Relaxed structures from a DFT study of these cases:
- MoCl5 adsorbed on a full inhibitor layer of acetylacetone (enol) (bound by Hacac → C5H7O2* + H*; 2.6 per nm²) on bare C54-TiSi2(001)
- the reaction MoCl5 → MoCl4* + Cl* at a full inhibitor layer of acetylacetone (enol) (bound by Hacac → C5H7O2* + H*; 2.6 per nm²) on bare C54-TiSi2(001)
- MoCl5 adsorbed on a full inhibitor layer of acetylacetone (enol) (bound by Hacac → C5H7O2* + H*; 2.6 per nm²), less one molecule per cell, on bare C54-TiSi2(001)
- the reaction MoCl5 → MoCl4* + Cl* at a full inhibitor layer of acetylacetone (enol) (bound by Hacac → C5H7O2* + H*; 2.6 per nm²), less one molecule per cell, on bare C54-TiSi2(001)

They can include metastable forms and reference structures, such as a clean host or a free molecule. Learned potentials proposed many of the starting structures, and made any amorphous part.

A slab (C20Cl5H32MoO8Si64Ti32, net moment 2 μB), relaxed in r2SCAN+rVV10 with the first 48 atoms held:
162
Lattice="12.5473 0 0 -1.763 12.492 0 0 0 27.5" pbc="T T F"
Si 4.962 0.254 6
Ti 2.242 0.781 6
Si 12.07 1.307 6
Si 9.447 1.816 6
Ti 6.727 2.342 6
Si 4.008 2.869 6
Si 1.384 3.377 6
Ti 11.212 3.904 6
Si 8.493 4.43 6
Si 5.869 4.939 6
Ti 3.15 5.465 6
Si 0.43 5.992 6
Si 10.354 6.5 6
Ti 7.634 7.027 6
Si 4.915 7.553 6
Si 2.292 8.062 6
Ti -0.428 8.588 6
Si 9.4 9.115 6
Si 6.776 9.623 6
Ti 4.057 10.15 6
Si 1.338 10.676 6
Si -1.286 11.184 6
Ti 8.542 11.711 6
Si 5.822 12.238 6
Ti 0 0 8.127
Si 9.828 0.527 8.127
Si 7.204 1.035 8.127
Ti 4.485 1.562 8.127
Si 1.765 2.088 8.127
Si 11.689 2.596 8.127
Ti 8.97 3.123 8.127
Si 6.25 3.65 8.127
Si 3.627 4.158 8.127
Ti 0.907 4.684 8.127
Si 10.735 5.211 8.127
Si 8.112 5.719 8.127
Ti 5.392 6.246 8.127
Si 2.673 6.773 8.127
Si 0.049 7.281 8.127
Ti 9.877 7.808 8.127
Si 7.158 8.334 8.127
Si 4.534 8.842 8.127
Ti 1.815 9.369 8.127
Si -0.905 9.896 8.127
Si 9.019 10.404 8.127
Ti 6.299 10.931 8.127
Si 3.58 11.457 8.127
Si 0.956 11.965 8.127
Si 3.611 0.455 10.238
Si 5.363 2.678 10.23
Si 0.021 3.596 10.233
Si 1.795 5.794 10.227
Ti 3.613 7.794 10.209
Si 10.785 8.9 10.225
Si 5.404 9.809 10.215
Si 0.917 1.042 10.265
Si 8.04 2.095 10.277
Ti 2.703 3.133 10.32
Si 9.888 4.145 10.301
Ti 7.185 4.683 10.263
Si 4.447 5.251 10.333
Ti 11.641 6.255 10.316
Si 8.93 6.786 10.281
Si 6.346 7.26 10.297
Si 0.888 8.318 10.274
Si 2.763 10.343 10.332
Ti 0.031 10.927 10.292
Si 9.834 11.493 10.292
Si 7.238 11.941 10.306
Ti 4.515 12.48 10.306
Ti 10.746 1.557 10.422
Ti 8.083 9.384 10.395
Si 5.779 1.528 12.246
Si 5.097 10.982 12.207
Si 3.233 1.597 12.263
Si 7.811 3.367 12.341
Si -0.425 4.729 12.256
Si 2.194 4.669 12.256
Si 11.092 7.743 12.263
Si -0.537 12.35 12.315
Si 6.75 5.906 12.434
Si 4.045 6.603 12.418
Si 3.157 8.967 12.413
Si 0.623 9.627 12.412
Ti 8.34 0.735 12.518
Ti 0.657 2.417 12.523
Ti 9.498 5.536 12.517
Si 8.544 7.992 12.505
Ti 5.856 8.53 12.514
Ti 10.404 10.177 12.501
Si 11.134 0.175 12.621
Si 10.332 2.909 12.625
Ti 4.872 3.897 12.565
Ti 1.249 7.03 12.551
Si 7.641 10.78 12.64
Ti 2.352 11.702 12.561
H 6.155 5.004 13.618
H 1.066 10.601 13.622
O 7.596 8.373 13.925
H 11.19 0.527 14.09
H 10.426 2.657 14.104
O 4.044 3.603 14.329
O 10.107 5.76 14.34
O 0.465 6.781 14.32
O 10.32 10.147 14.334
O 3.238 12.032 14.296
O 7.789 0.623 14.361
O 1.184 2.659 14.352
H 5.23 9.234 14.417
C 7.427 9.784 14.399
C 6.012 9.803 14.962
H 5.623 10.812 15.052
C 10.224 6.198 15.539
C 8.329 10.147 15.523
C 9.667 10.309 15.47
C 3.326 12.32 15.538
C 7.503 0.638 15.612
C 1.329 3.038 15.573
C 3.827 3.529 15.583
C 0.148 6.895 15.558
H 11.922 3.755 15.942
H 8.242 6.835 15.892
H 6.002 9.344 15.949
H 3.13 0.478 15.978
H 5.836 4.083 16.028
Cl 4.896 6.784 16.03
C 11.416 6.681 16.098
H 1.808 8.138 16.051
H 1.61 11.229 16.136
C 6.268 0.279 16.159
C 2.541 3.397 16.154
H 9.508 0.511 16.28
H 8.848 2.14 16.27
H 12.141 2.055 16.314
H 8.538 5.166 16.334
C 2.066 12.202 16.331
C 0.072 3.035 16.384
C 8.976 6.167 16.357
H -1.476 11.586 16.423
C 8.611 1.097 16.505
C 5.009 3.541 16.485
H 1.989 6.463 16.497
C 1.264 7.284 16.462
H 7.855 10.283 16.49
H 5.326 2.504 16.642
C 10.525 10.662 16.637
H -1.275 9.88 16.802
H 6.206 0.362 17.236
H 2.511 3.545 17.226
H 11.342 6.916 17.151
H 0.244 3.295 17.426
H 9.125 6.471 17.39
H 2.229 12.319 17.399
H 4.789 3.977 17.458
H 0.946 7.51 17.477
Cl 3.7 9.476 17.549
H 9.937 10.787 17.544
H 8.363 1.007 17.56
Mo 5.045 7.564 18.176
Cl 6.421 5.727 18.791
Cl 6.71 9.001 18.762
Cl 3.421 6.899 19.601

A slab (C20Cl5H32MoO8Si64Ti32, net moment 2 μB), relaxed in r2SCAN+rVV10 with the first 48 atoms held:
162
Lattice="12.5473 0 0 -1.763 12.492 0 0 0 27.5" pbc="T T F"
Si 4.962 0.254 6
Ti 2.242 0.781 6
Si 12.07 1.307 6
Si 9.447 1.816 6
Ti 6.727 2.342 6
Si 4.008 2.869 6
Si 1.384 3.377 6
Ti 11.212 3.904 6
Si 8.493 4.43 6
Si 5.869 4.939 6
Ti 3.15 5.465 6
Si 0.43 5.992 6
Si 10.354 6.5 6
Ti 7.634 7.027 6
Si 4.915 7.553 6
Si 2.292 8.062 6
Ti -0.428 8.588 6
Si 9.4 9.115 6
Si 6.776 9.623 6
Ti 4.057 10.15 6
Si 1.338 10.676 6
Si -1.286 11.184 6
Ti 8.542 11.711 6
Si 5.822 12.238 6
Ti 0 0 8.127
Si 9.828 0.527 8.127
Si 7.204 1.035 8.127
Ti 4.485 1.562 8.127
Si 1.765 2.088 8.127
Si 11.689 2.596 8.127
Ti 8.97 3.123 8.127
Si 6.25 3.65 8.127
Si 3.627 4.158 8.127
Ti 0.907 4.684 8.127
Si 10.735 5.211 8.127
Si 8.112 5.719 8.127
Ti 5.392 6.246 8.127
Si 2.673 6.773 8.127
Si 0.049 7.281 8.127
Ti 9.877 7.808 8.127
Si 7.158 8.334 8.127
Si 4.534 8.842 8.127
Ti 1.815 9.369 8.127
Si -0.905 9.896 8.127
Si 9.019 10.404 8.127
Ti 6.299 10.931 8.127
Si 3.58 11.457 8.127
Si 0.956 11.965 8.127
Si 3.609 0.455 10.234
Si 5.363 2.676 10.226
Si 0.025 3.593 10.239
Si 1.795 5.793 10.228
Ti 3.61 7.796 10.209
Si 10.784 8.906 10.229
Si 5.405 9.809 10.213
Si 0.918 1.043 10.272
Si 8.043 2.093 10.276
Ti 2.704 3.135 10.326
Si 9.893 4.141 10.303
Ti 7.187 4.68 10.262
Si 4.447 5.252 10.324
Ti 11.642 6.254 10.321
Si 8.933 6.783 10.283
Si 6.35 7.258 10.292
Si 0.885 8.323 10.276
Si 2.756 10.349 10.329
Ti 0.026 10.933 10.283
Si 9.834 11.486 10.301
Si 7.239 11.935 10.303
Ti 4.515 12.481 10.301
Ti 10.746 1.552 10.422
Ti 8.081 9.378 10.397
Si 5.783 1.532 12.241
Si 5.073 10.979 12.201
Si 3.234 1.592 12.26
Si 7.813 3.361 12.34
Si -0.42 4.724 12.262
Si 2.197 4.681 12.266
Si 11.078 7.743 12.264
Si -0.544 12.343 12.321
Si 6.76 5.903 12.429
Si 4.056 6.596 12.406
Si 3.147 8.976 12.404
Si 0.611 9.647 12.398
Ti 8.336 0.724 12.506
Ti 0.672 2.42 12.542
Ti 9.508 5.524 12.527
Ti 1.251 7.051 12.548
Si 8.543 7.978 12.506
Ti 5.859 8.532 12.506
Ti 10.393 10.175 12.525
Si 11.119 0.167 12.62
Si 10.335 2.896 12.625
Ti 4.884 3.903 12.553
Si 7.603 10.761 12.635
Ti 2.366 11.706 12.562
H 6.166 5.018 13.621
H 1.08 10.641 13.591
O 7.603 8.335 13.933
H 11.187 0.518 14.088
H 10.439 2.648 14.105
O 4.097 3.577 14.303
O 0.407 6.848 14.323
H 5.154 9.163 14.344
O 3.227 12.024 14.316
O 7.787 0.582 14.353
O 1.239 2.663 14.367
O 10.097 5.718 14.361
C 7.36 9.73 14.392
O 10.247 10.176 14.364
C 5.939 9.668 14.949
H 5.542 10.663 15.138
C -0.081 7.388 15.378
H 0.326 9.431 15.397
C 10.174 6.261 15.524
C 8.225 10.174 15.512
C 9.555 10.395 15.47
C 7.515 0.62 15.602
C 1.406 3.073 15.576
C 3.904 3.525 15.567
C 3.332 12.314 15.557
H 1.743 8.424 15.746
Cl 4.012 6.796 15.823
H 3.053 0.253 15.932
H -0.437 4.024 15.925
C 0.678 8.541 15.94
H 5.951 9.093 15.881
H 8.148 6.692 15.953
C 11.248 7.029 15.982
H 5.713 4.509 16.092
C 6.277 0.278 16.165
H 9.532 0.527 16.235
H 8.848 2.143 16.235
C 2.641 3.368 16.157
H 12.103 2.307 16.304
H 5.733 2.755 16.265
H 1.78 11.103 16.341
H 10.867 11.823 16.333
C 0.155 3.219 16.377
C 5.122 3.65 16.419
H 8.639 5.053 16.359
C 8.962 6.097 16.382
C 2.094 12.15 16.379
C 8.631 1.097 16.477
H 7.725 10.346 16.46
C 10.35 10.903 16.626
H -1.431 10.181 16.916
H 11.09 7.478 16.954
H 0.507 8.679 17.005
H 6.216 0.404 17.238
H 2.608 3.57 17.22
H 0.354 3.476 17.414
H 9.117 6.418 17.408
H 2.233 12.444 17.417
H 8.405 1.008 17.537
H 4.885 3.746 17.476
H 9.714 11.102 17.487
Cl 1.67 6.252 18.085
Mo 3.898 7.148 18.082
Cl 6.17 7.904 18.068
Cl 3.153 9.211 18.653
Cl 4.468 5.583 19.624

A slab (C20Cl5H32MoO8Si64Ti32, net moment 1.5 μB), relaxed in r2SCAN+rVV10 with the first 48 atoms held:
162
Lattice="12.5473 0 0 -1.763 12.492 0 0 0 27.5" pbc="T T F"
Si 4.962 0.254 6
Ti 2.242 0.781 6
Si 12.07 1.307 6
Si 9.447 1.816 6
Ti 6.727 2.342 6
Si 4.008 2.869 6
Si 1.384 3.377 6
Ti 11.212 3.904 6
Si 8.493 4.43 6
Si 5.869 4.939 6
Ti 3.15 5.465 6
Si 0.43 5.992 6
Si 10.354 6.5 6
Ti 7.634 7.027 6
Si 4.915 7.553 6
Si 2.292 8.062 6
Ti -0.428 8.588 6
Si 9.4 9.115 6
Si 6.776 9.623 6
Ti 4.057 10.15 6
Si 1.338 10.676 6
Si -1.286 11.184 6
Ti 8.542 11.711 6
Si 5.822 12.238 6
Ti 0 0 8.127
Si 9.828 0.527 8.127
Si 7.204 1.035 8.127
Ti 4.485 1.562 8.127
Si 1.765 2.088 8.127
Si 11.689 2.596 8.127
Ti 8.97 3.123 8.127
Si 6.25 3.65 8.127
Si 3.627 4.158 8.127
Ti 0.907 4.684 8.127
Si 10.735 5.211 8.127
Si 8.112 5.719 8.127
Ti 5.392 6.246 8.127
Si 2.673 6.773 8.127
Si 0.049 7.281 8.127
Ti 9.877 7.808 8.127
Si 7.158 8.334 8.127
Si 4.534 8.842 8.127
Ti 1.815 9.369 8.127
Si -0.905 9.896 8.127
Si 9.019 10.404 8.127
Ti 6.299 10.931 8.127
Si 3.58 11.457 8.127
Si 0.956 11.965 8.127
Si 3.599 0.484 10.224
Si 0.899 1.077 10.228
Ti 7.199 4.663 10.234
Si 4.489 5.169 10.237
Si 1.802 5.754 10.232
Si 10.776 8.828 10.25
Ti 10.74 1.594 10.35
Si 8.041 2.083 10.252
Si 5.41 2.581 10.289
Ti 2.707 3.119 10.314
Si -0.03 3.674 10.325
Si 9.909 4.157 10.274
Si 8.928 6.805 10.255
Si 6.33 7.279 10.264
Ti 3.602 7.807 10.323
Si 0.901 8.285 10.269
Si 5.414 9.861 10.256
Si 2.868 10.368 10.282
Ti 0.031 10.902 10.285
Si 9.842 11.489 10.26
Si 7.241 11.955 10.271
Ti 6.28 0.022 10.35
Ti 11.641 6.221 10.369
Ti 8.082 9.39 10.4
H 1.37 10.44 11.431
Si -0.462 12.362 12.225
Si 3.281 1.623 12.256
Si 7.665 3.275 12.303
Si 2.035 4.575 12.267
Si 6.748 5.94 12.296
Si 4.008 6.351 12.318
Si 5.14 11.057 12.275
Si 11.252 0.257 12.428
Ti 8.518 0.762 12.426
Ti 9.353 5.491 12.434
Ti 1.385 7.038 12.448
Si 10.97 7.667 12.36
Si 0.281 9.331 12.405
Si 10.357 3.021 12.542
Ti 4.913 3.914 12.514
Si 8.489 8.022 12.536
Ti 5.864 8.522 12.542
Si 3.222 9.215 12.483
Ti 10.393 10.242 12.484
Ti 2.217 11.644 12.479
Si 5.78 1.414 12.607
Ti 0.575 2.293 12.557
Si 7.656 10.808 12.641
Si -0.439 4.808 12.751
H 6.196 5.005 13.48
H 11.765 1.09 13.671
H 10.321 2.693 14.007
O 7.631 8.481 13.98
O 5.713 0.812 14.322
O 8.563 0.886 14.324
O 1.438 2.525 14.306
O 4.152 3.709 14.311
O 9.244 5.496 14.33
O 10.358 10.468 14.304
Cl 4.946 7.194 14.402
H 5.273 9.76 14.432
C 7.511 9.917 14.44
O -0.498 4.99 14.543
Mo 1.669 9.239 14.453
Cl 1.963 6.843 14.715
Cl 1.139 11.609 14.663
C 6.125 10.047 15.055
H 5.944 11.09 15.321
C 8.438 1.238 15.538
C 8.426 10.277 15.542
C 9.739 10.566 15.461
C 5.96 0.987 15.592
C 1.663 2.56 15.561
C 3.942 3.675 15.567
C 9.298 5.699 15.582
H 7.188 5.999 15.67
Cl -0.311 8.624 15.718
C 11.746 5.248 15.775
H 10.505 0.925 15.879
H 0.324 0.998 16.021
H 5.986 4.013 16.047
H 6.049 9.434 15.956
C 7.189 1.343 16.143
H 3.902 0.966 16.187
C 2.798 3.118 16.154
C 9.683 1.478 16.326
H 9.928 2.546 16.292
H -0.303 2.603 16.346
C 10.478 5.509 16.29
C 8.076 6.225 16.256
H 8.159 7.317 16.301
Cl 3.153 9.572 16.337
C 0.59 1.977 16.42
C 5.001 4.261 16.447
H 1.23 4.889 16.396
H 4.907 5.352 16.434
H -1.04 11.375 16.36
C 4.874 0.655 16.55
H 7.971 10.392 16.522
C 10.524 11.021 16.657
H 3.083 12.054 16.66
C 0.304 5.292 16.784
H 0.471 6.339 17.055
H 7.187 1.531 17.208
H 2.8 3.103 17.236
H 9.982 11.807 17.188
H 7.983 5.845 17.274
H 10.681 10.191 17.346
H 9.553 1.193 17.371
H 10.445 5.718 17.351
H 5.075 1.092 17.527
H 0.883 1.883 17.464
H 4.917 3.916 17.477
H 0.006 4.755 17.687

A slab (C20H32O8Si64Ti32), relaxed in r2SCAN+rVV10 with the first 48 atoms held:
156
Lattice="12.5473 0 0 -1.763 12.492 0 0 0 25" pbc="T T F"
Si 4.962 0.254 6
Ti 2.242 0.781 6
Si 12.07 1.307 6
Si 9.447 1.816 6
Ti 6.727 2.342 6
Si 4.008 2.869 6
Si 1.384 3.377 6
Ti 11.212 3.904 6
Si 8.493 4.43 6
Si 5.869 4.939 6
Ti 3.15 5.465 6
Si 0.43 5.992 6
Si 10.354 6.5 6
Ti 7.634 7.027 6
Si 4.915 7.553 6
Si 2.292 8.062 6
Ti -0.428 8.588 6
Si 9.4 9.115 6
Si 6.776 9.623 6
Ti 4.057 10.15 6
Si 1.338 10.676 6
Si -1.286 11.184 6
Ti 8.542 11.711 6
Si 5.822 12.238 6
Ti 0 0 8.127
Si 9.828 0.527 8.127
Si 7.204 1.035 8.127
Ti 4.485 1.562 8.127
Si 1.765 2.088 8.127
Si 11.689 2.596 8.127
Ti 8.97 3.123 8.127
Si 6.25 3.65 8.127
Si 3.627 4.158 8.127
Ti 0.907 4.684 8.127
Si 10.735 5.211 8.127
Si 8.112 5.719 8.127
Ti 5.392 6.246 8.127
Si 2.673 6.773 8.127
Si 0.049 7.281 8.127
Ti 9.877 7.808 8.127
Si 7.158 8.334 8.127
Si 4.534 8.842 8.127
Ti 1.815 9.369 8.127
Si -0.905 9.896 8.127
Si 9.019 10.404 8.127
Ti 6.299 10.931 8.127
Si 3.58 11.457 8.127
Si 0.956 11.965 8.127
Si 3.619 0.48 10.223
Si 5.368 2.681 10.224
Si 0.024 3.588 10.236
Si 1.79 5.788 10.229
Ti 3.603 7.8 10.221
Si 10.77 8.889 10.221
Si 5.429 9.798 10.218
Si 0.936 1.039 10.278
Si 8.043 2.1 10.281
Ti 2.707 3.13 10.313
Si 9.895 4.138 10.303
Ti 7.185 4.682 10.267
Si 4.436 5.264 10.343
Ti 11.629 6.246 10.306
Si 8.922 6.781 10.281
Si 6.336 7.255 10.287
Si 0.885 8.294 10.268
Si 2.879 10.342 10.267
Ti 0.031 10.934 10.301
Si 9.833 11.493 10.305
Si 7.24 11.937 10.314
Ti 4.518 12.485 10.31
Ti 10.752 1.552 10.433
Ti 8.085 9.381 10.417
H 1.35 10.554 11.557
Si 5.772 1.544 12.242
Si -0.416 4.729 12.249
Si 2.224 4.665 12.247
Si 10.971 7.691 12.249
Si 5.146 10.991 12.203
Si 3.218 1.584 12.255
Si 7.801 3.363 12.348
Si 6.745 5.919 12.415
Si 3.209 9.01 12.431
Si 0.352 9.403 12.375
Si -0.61 12.367 12.365
Ti 8.345 0.744 12.508
Ti 0.66 2.419 12.527
Ti 4.88 3.909 12.544
Ti 9.488 5.516 12.507
Si 4.003 6.645 12.47
Ti 1.254 7.009 12.536
Si 8.476 7.967 12.532
Ti 5.839 8.52 12.493
Ti 10.402 10.171 12.532
Ti 2.464 11.73 12.482
Si 10.331 2.916 12.627
Si 11.112 0.178 12.654
Si 7.63 10.775 12.696
H 6.163 5.013 13.603
O 7.545 8.368 13.977
H 11.147 0.532 14.126
H 10.441 2.67 14.109
O 7.696 0.648 14.347
O 4.01 3.679 14.314
O 10.121 5.743 14.35
O 0.474 6.77 14.32
O 3.085 12.014 14.316
O 1.197 2.696 14.376
H 5.193 9.408 14.411
O 10.305 10.114 14.381
C 7.41 9.775 14.472
C 5.998 9.805 15.056
H 5.691 10.824 15.293
C 4.886 0.08 15.468
C 7.296 0.947 15.522
C 3.73 3.92 15.534
C 0.16 6.915 15.55
C 9.665 10.265 15.518
H 2.854 0.635 15.639
C 1.313 3.119 15.577
C 10.261 6.147 15.551
C 8.328 10.101 15.594
H 8.678 2.521 15.874
H 5.116 5.487 15.904
C 6.009 0.704 16.033
H 11.862 3.685 15.981
H 8.32 6.85 15.982
H 1.606 8.398 16.019
H 5.975 9.197 15.967
C 2.481 3.665 16.128
C 11.45 6.646 16.112
C 3.588 0.06 16.216
H 12.213 2.002 16.329
H 5.715 3.883 16.289
C 4.833 4.528 16.349
H 8.532 5.127 16.269
H 1.448 11.527 16.269
C 8.326 1.616 16.382
C 0.07 3.014 16.406
C 9.014 6.102 16.383
H 2.117 6.754 16.354
C 1.266 7.438 16.42
H 9.196 0.958 16.467
H -1.483 11.56 16.454
H 7.869 10.251 16.568
C 10.541 10.625 16.675
H -1.243 9.854 16.815
H 5.854 1.069 17.041
H 3.664 0.483 17.216
H 2.405 3.94 17.172
H 11.377 6.881 17.167
H 7.955 1.865 17.375
H 0.236 3.277 17.449
H 4.556 4.677 17.391
H 9.198 6.309 17.435
H 0.969 7.557 17.46
H 9.971 10.737 17.596

A slab (C15Cl5H24MoO6Si64Ti32, net moment 2.5 μB), relaxed in r2SCAN+rVV10 with the first 48 atoms held:
147
Lattice="12.5473 0 0 -1.763 12.492 0 0 0 25" pbc="T T F"
Si 4.962 0.254 6
Ti 2.242 0.781 6
Si 12.07 1.307 6
Si 9.447 1.816 6
Ti 6.727 2.342 6
Si 4.008 2.869 6
Si 1.384 3.377 6
Ti 11.212 3.904 6
Si 8.493 4.43 6
Si 5.869 4.939 6
Ti 3.15 5.465 6
Si 0.43 5.992 6
Si 10.354 6.5 6
Ti 7.634 7.027 6
Si 4.915 7.553 6
Si 2.292 8.062 6
Ti -0.428 8.588 6
Si 9.4 9.115 6
Si 6.776 9.623 6
Ti 4.057 10.15 6
Si 1.338 10.676 6
Si -1.286 11.184 6
Ti 8.542 11.711 6
Si 5.822 12.238 6
Ti 0 0 8.127
Si 9.828 0.527 8.127
Si 7.204 1.035 8.127
Ti 4.485 1.562 8.127
Si 1.765 2.088 8.127
Si 11.689 2.596 8.127
Ti 8.97 3.123 8.127
Si 6.25 3.65 8.127
Si 3.627 4.158 8.127
Ti 0.907 4.684 8.127
Si 10.735 5.211 8.127
Si 8.112 5.719 8.127
Ti 5.392 6.246 8.127
Si 2.673 6.773 8.127
Si 0.049 7.281 8.127
Ti 9.877 7.808 8.127
Si 7.158 8.334 8.127
Si 4.534 8.842 8.127
Ti 1.815 9.369 8.127
Si -0.905 9.896 8.127
Si 9.019 10.404 8.127
Ti 6.299 10.931 8.127
Si 3.58 11.457 8.127
Si 0.956 11.965 8.127
Si 3.606 0.468 10.23
Si 5.36 2.682 10.218
Si 0.019 3.591 10.235
Si 1.795 5.782 10.211
Ti 3.588 7.817 10.227
Si 10.747 8.923 10.223
Si 5.397 9.829 10.245
Ti 6.279 0.003 10.329
Si 0.935 1.012 10.285
Ti 10.758 1.546 10.321
Si 8.058 2.1 10.29
Ti 2.695 3.136 10.306
Si 9.878 4.146 10.294
Ti 7.163 4.696 10.251
Si 4.448 5.263 10.33
Ti 11.657 6.248 10.314
Si 8.957 6.736 10.263
Si 6.318 7.289 10.297
Si 0.879 8.344 10.295
Si 2.771 10.37 10.307
Ti 0.028 10.922 10.34
Si 9.833 11.479 10.303
Si 7.224 11.964 10.344
Ti 8.079 9.394 10.358
Si 5.706 1.536 12.239
Si 3.163 1.602 12.247
Si 2.228 4.659 12.234
Si 11.236 7.816 12.239
Si 7.667 3.377 12.325
Si -0.349 4.749 12.256
Si 8.628 7.901 12.316
Si 5.028 10.948 12.287
Si 10.255 2.921 12.371
Si 6.761 5.935 12.415
Si 4.03 6.621 12.409
Si 3.076 9.054 12.413
Si -0.616 12.285 12.366
Ti 0.594 2.39 12.511
Ti 4.887 3.932 12.543
Ti 9.542 5.491 12.54
Ti 1.269 6.999 12.52
Ti 10.211 10.133 12.545
Ti 2.421 11.768 12.512
Si 11.149 0.274 12.575
Ti 8.319 0.811 12.581
Ti 5.873 8.519 12.567
Si 0.534 9.638 12.577
Si 7.571 10.813 12.581
H 6.214 5.069 13.636
H 11.112 0.744 14.007
H 0.409 10.001 14.04
O 7.44 0.854 14.333
O 1.168 2.67 14.346
O 3.954 3.76 14.295
O 10.226 5.792 14.342
O 0.565 6.839 14.321
O 2.892 12.07 14.351
Cl 6.429 8.08 14.832
Cl 10.108 9.94 14.881
H 7.82 3.301 15.318
C 4.606 0.298 15.413
C 6.906 1.411 15.353
Mo 7.561 10.297 15.426
H 2.496 0.45 15.53
C 1.235 3.166 15.524
C 3.593 4.137 15.461
C 0.244 7.026 15.545
C 10.394 6.127 15.569
H 4.688 5.937 15.69
C 5.615 1.158 15.848
H 11.713 3.473 15.812
H 1.595 8.609 15.948
C 7.735 2.458 16.017
C 2.35 3.836 16.047
H 8.315 6.193 15.994
C 11.557 6.689 16.115
Cl 5.392 10.774 16.118
C 3.332 0.184 16.186
H 8.74 2.063 16.177
H 5.558 4.505 16.193
C 4.574 4.98 16.213
Cl 8.332 12.371 16.225
C -0.002 3.002 16.346
H -0.252 1.939 16.424
H 2.207 7.02 16.355
C 1.313 7.648 16.389
C 9.235 5.847 16.47
H 1.42 11.632 16.473
H 9.156 4.764 16.604
H 5.373 1.705 16.749
H 7.31 2.805 16.956
H 3.318 0.812 17.074
H 2.222 4.204 17.056
H 4.275 5.17 17.241
H 11.472 6.931 17.166
H 0.086 3.438 17.339
Cl 8.207 9.116 17.341
H 9.334 6.327 17.44
H 1.006 7.796 17.421

A slab (C15Cl5H24MoO6Si64Ti32, net moment 1.1 μB), relaxed in r2SCAN+rVV10 with the first 48 atoms held:
147
Lattice="12.5473 0 0 -1.763 12.492 0 0 0 25" pbc="T T F"
Si 4.962 0.254 6
Ti 2.242 0.781 6
Si 12.07 1.307 6
Si 9.447 1.816 6
Ti 6.727 2.342 6
Si 4.008 2.869 6
Si 1.384 3.377 6
Ti 11.212 3.904 6
Si 8.493 4.43 6
Si 5.869 4.939 6
Ti 3.15 5.465 6
Si 0.43 5.992 6
Si 10.354 6.5 6
Ti 7.634 7.027 6
Si 4.915 7.553 6
Si 2.292 8.062 6
Ti -0.428 8.588 6
Si 9.4 9.115 6
Si 6.776 9.623 6
Ti 4.057 10.15 6
Si 1.338 10.676 6
Si -1.286 11.184 6
Ti 8.542 11.711 6
Si 5.822 12.238 6
Ti 0 0 8.127
Si 9.828 0.527 8.127
Si 7.204 1.035 8.127
Ti 4.485 1.562 8.127
Si 1.765 2.088 8.127
Si 11.689 2.596 8.127
Ti 8.97 3.123 8.127
Si 6.25 3.65 8.127
Si 3.627 4.158 8.127
Ti 0.907 4.684 8.127
Si 10.735 5.211 8.127
Si 8.112 5.719 8.127
Ti 5.392 6.246 8.127
Si 2.673 6.773 8.127
Si 0.049 7.281 8.127
Ti 9.877 7.808 8.127
Si 7.158 8.334 8.127
Si 4.534 8.842 8.127
Ti 1.815 9.369 8.127
Si -0.905 9.896 8.127
Si 9.019 10.404 8.127
Ti 6.299 10.931 8.127
Si 3.58 11.457 8.127
Si 0.956 11.965 8.127
Si 3.604 0.473 10.225
Si 5.367 2.678 10.225
Si 1.814 5.761 10.219
Ti 3.595 7.824 10.234
Si 5.412 9.832 10.246
Ti 6.293 0.005 10.328
Si 0.925 1.003 10.303
Ti 10.752 1.55 10.288
Si 8.057 2.095 10.304
Ti 2.682 3.131 10.32
Si -0.019 3.619 10.274
Si 9.876 4.175 10.301
Ti 7.173 4.704 10.272
Si 4.463 5.228 10.291
Si 8.944 6.77 10.34
Si 6.344 7.292 10.269
Si 0.878 8.345 10.275
Si 10.787 8.885 10.257
Ti 8.092 9.377 10.27
Si 2.773 10.403 10.272
Ti 0.044 10.907 10.314
Si 9.842 11.446 10.296
Si 7.239 11.939 10.334
Ti -0.871 6.225 10.351
Si 5.732 1.536 12.25
Si 3.14 1.592 12.257
Si 10.277 2.942 12.35
Si 2.124 4.627 12.269
Si 4.082 6.511 12.321
Si 11.19 7.736 12.289
Si 3.087 9.18 12.331
Si 5.116 10.991 12.277
Si 7.656 3.354 12.359
Si 6.697 5.979 12.404
Si 8.509 8.105 12.435
Si -0.547 12.215 12.353
Si 11.104 0.261 12.473
Si -0.393 4.813 12.472
Ti 1.371 7.059 12.457
Ti 2.428 11.768 12.503
Ti 8.383 0.764 12.583
Ti 0.437 2.294 12.553
Ti 4.89 3.942 12.558
Ti 9.46 5.542 12.633
Ti 5.868 8.536 12.573
Si 0.544 9.613 12.563
Ti 10.227 10.132 12.567
Si 7.629 10.573 12.592
H 11.664 1.224 13.638
H 6.174 5.022 13.603
H 0.553 10.069 14.004
O 11.452 5.338 14.069
O 7.363 0.855 14.281
O 1.286 2.518 14.327
O 4.016 3.654 14.311
O 2.951 11.957 14.343
O 1.211 6.941 14.378
Mo 8.119 9.128 14.716
Cl 8.793 6.563 14.837
Cl 5.771 8.395 14.937
Cl 10.438 9.905 14.922
H 10.616 3.215 15.343
C 11.752 4.996 15.314
Cl 7.515 11.377 15.29
C 7.041 1.04 15.498
C 1.636 2.252 15.525
C 1.274 6.388 15.518
C 3.867 3.468 15.566
C 3.091 12.247 15.583
H 0.667 0.379 15.754
H 8.158 2.815 15.778
H 3.336 6.79 15.802
C 10.783 4.092 15.979
C 0.329 5.448 15.972
C 5.89 0.522 16.114
C 2.792 2.766 16.135
H 5.909 3.591 16.124
H 9.82 4.602 16.076
H 1.05 11.874 16.055
C 0.727 1.337 16.286
H 8.961 1.347 16.33
H 12.257 1.733 16.287
C 7.999 1.866 16.299
H 5.035 5.095 16.276
C 4.953 4.016 16.437
C 2.413 6.803 16.388
H 2.156 10.598 16.517
C 2.036 11.685 16.482
H 2.265 7.839 16.704
H 11.121 3.783 16.966
H 0.474 5.072 16.976
Cl 8.233 8.771 17.105
H 5.817 0.715 17.176
H 2.882 2.57 17.196
H 1.056 1.161 17.308
H 7.655 2.054 17.313
H 2.516 6.175 17.271
H 4.791 3.817 17.494
H 2.092 12.08 17.494
